Relaxed point defects in TiV2C2 (Immm)

Each is one defect in a periodic cell, named by the atoms that it adds and removes. Nearby atoms may have rearranged, and its site needn't be the most stable one. Unless it was free, the lattice is the bulk crystal's, which may come from another functional.

One interstitial P atom (C30PTi15V30), relaxed in r2SCAN with the lattice free:
76
Lattice="0 0 9.2645 -7.4949 -6.0446 -4.6322 7.4949 -6.0446 4.6322" pbc="T T T"
C -5.993 -6.05 -3.116
V -4.491 -6.077 -1.794
C -4.486 -4.076 -1.563
C -4.488 -8.066 -1.545
Ti -2.986 -8.066 -0.004
Ti -2.986 -4.273 -0.004
C -4.488 -8.066 1.536
C -1.483 -8.066 1.536
C 1.491 -8.066 1.515
C 1.502 -4.037 1.517
C -4.486 -4.076 1.554
C -1.485 -4.076 1.554
V -1.48 -10.055 1.785
V 1.511 -10.078 1.756
V -4.491 -6.077 1.785
V -1.48 -6.077 1.785
V 1.511 -6.054 1.756
V -1.509 -2.021 1.771
V 1.494 -2.021 1.751
V 3.004 -4.01 2.838
V -2.986 -8.066 2.887
V 0.029 -8.066 2.873
V 3.032 -8.066 2.853
V -2.986 -4.063 2.901
V 0.012 -4.033 2.868
V 0.012 -0.01 2.868
C 0.021 -10.082 3.107
C -5.993 -6.05 3.107
C -2.986 -6.065 3.115
C 0.021 -6.05 3.107
C 3.008 -6.012 3.069
C 0.032 -2.021 3.109
Ti -1.48 -10.092 4.628
Ti 1.511 -10.14 4.628
P 4.509 -8.066 4.628
Ti -4.491 -6.04 4.628
Ti -1.48 -6.04 4.628
Ti 1.511 -5.992 4.628
Ti 4.509 -5.815 4.628
Ti -1.48 -2.021 4.628
Ti 1.529 -2.021 4.628
C 0.021 -10.082 6.149
C -2.986 -6.065 6.141
C 0.021 -6.05 6.149
C 0.032 -2.021 6.147
C 3.008 -6.012 6.187
C 6.01 -6.012 6.187
V -2.986 -8.066 6.369
V 0.029 -8.066 6.383
V 3.032 -8.066 6.403
V -2.986 -4.063 6.355
V 0.012 -4.033 6.388
V 3.004 -4.01 6.418
V 0.012 -0.01 6.388
V -1.48 -10.055 7.47
V 1.511 -10.078 7.5
V -1.48 -6.077 7.47
V 1.511 -6.054 7.5
V 4.509 -6.024 7.533
V -1.509 -2.021 7.485
V 1.494 -2.021 7.505
C -1.483 -8.066 7.72
C 1.491 -8.066 7.741
C 4.509 -8.066 7.749
C -1.485 -4.076 7.701
C 1.502 -4.037 7.739
C 4.509 -4.022 7.747
Ti 0.012 -12.037 9.26
Ti -0.005 -8.066 9.26
Ti 3.003 -8.066 9.26
Ti 0.012 -4.095 9.26
Ti 3.004 -4.047 9.26
C 4.509 -8.066 10.771
C 4.509 -4.022 10.774
V 4.509 -6.024 10.987
C 6.01 -6.012 12.334
